Relaxed structures: P63mc CdS(10-10) on P-421m BaS3(100)

1 cell of CdS(10-10) on 1 of BaS3(100), with [1-210] along [001]; the film is strained by +1.6% and +0.4% in the plane and −0.8% along its normal. The learned potential PET-MAD placed the film on the substrate, for up to three pairs of terminations. DFT then relaxed up to 6 Å on each side of the interface, with the rest of the substrate held and the rest of the film rigid, and the same atoms of each slab alone.

The interface (6 Ba, 12 Cd and 30 S atoms), relaxed in r2SCAN+rVV10:
48
Lattice="4.1638 0 0 0 6.8689 0 0 0 53.76" pbc="T T F"
S 2.135 1.434 6.608
S 3.255 0.137 7.744
Ba 4.144 3.363 8.079
S 2.137 5.71 8.994
S 1.987 2.168 10.15
Ba 4.136 6.821 11.309
S 0.856 3.409 11.377
S 1.986 4.665 12.569
S 2.177 1.231 13.542
S 3.3 0 14.773
Ba 0 3.434 14.773
S 2.177 5.638 16.004
S 1.986 2.204 16.977
Ba 0 0 18.208
S 0.864 3.434 18.208
S 1.986 4.665 19.438
S 2.177 1.231 20.411
Ba 4.161 3.442 21.64
S 3.297 0.005 21.659
S 2.169 5.648 22.905
S 1.966 2.146 23.813
S 0.804 3.397 24.992
Ba 4.137 0.063 25.109
S 1.959 4.653 26.163
S 2.168 0.76 27.835
Cd 2.157 3.235 28.292
Cd 0.088 6.806 29.15
S 0.062 4.24 29.35
S 0.058 0.779 31.576
Cd 0.054 3.328 31.693
S 2.138 4.24 32.805
Cd 2.137 6.81 32.799
S 2.138 0.806 35.191
Cd 2.138 3.376 35.195
S 0.056 4.24 36.37
Cd 0.055 6.81 36.364
S 0.056 0.806 38.756
Cd 0.056 3.376 38.76
S 2.138 4.24 39.935
Cd 2.137 6.81 39.929
S 2.138 0.806 42.321
Cd 2.138 3.376 42.325
Cd 0.056 6.755 43.423
S 0.056 4.205 43.518
S 0.057 0.727 45.849
Cd 0.059 3.336 45.968
Cd 2.139 6.335 46.444
S 2.141 4.038 47.172

The strained slab of P63mc CdS(10-10) alone (12 Cd and 12 S atoms), relaxed in r2SCAN+rVV10:
24
Lattice="4.1638 0 0 0 6.8689 0 0 0 33.6" pbc="T T F"
S 2.135 0.622 7.19
Cd 2.139 2.92 7.92
Cd 0.054 6.783 8.392
S 0.055 4.175 8.519
S 0.053 0.776 10.849
Cd 0.055 3.325 10.938
S 2.137 4.245 12.042
Cd 2.137 6.815 12.037
S 2.138 0.811 14.428
Cd 2.137 3.381 14.432
S 0.055 4.245 15.607
Cd 0.055 6.815 15.602
S 0.056 0.811 17.993
Cd 0.056 3.381 17.998
S 2.137 4.245 19.172
Cd 2.137 6.815 19.167
S 2.138 0.811 21.558
Cd 2.137 3.381 21.563
Cd 0.056 6.76 22.66
S 0.056 4.21 22.755
S 0.057 0.732 25.086
Cd 0.059 3.341 25.206
Cd 2.138 6.34 25.681
S 2.141 4.043 26.41
